Relaxed crystal structures

SrMgO2 (P3121), relaxed in r2SCAN:
{"group": "P3_121", "cell": {"a": 5.693, "c": 6.541}, "sites": [["Sr", "3a", 0.3477, 0, "1/3"], ["Mg", "3b", 0.4134, 0, "5/6"], ["O", "6c", 0.103, 0.6863, 0.9478]]}
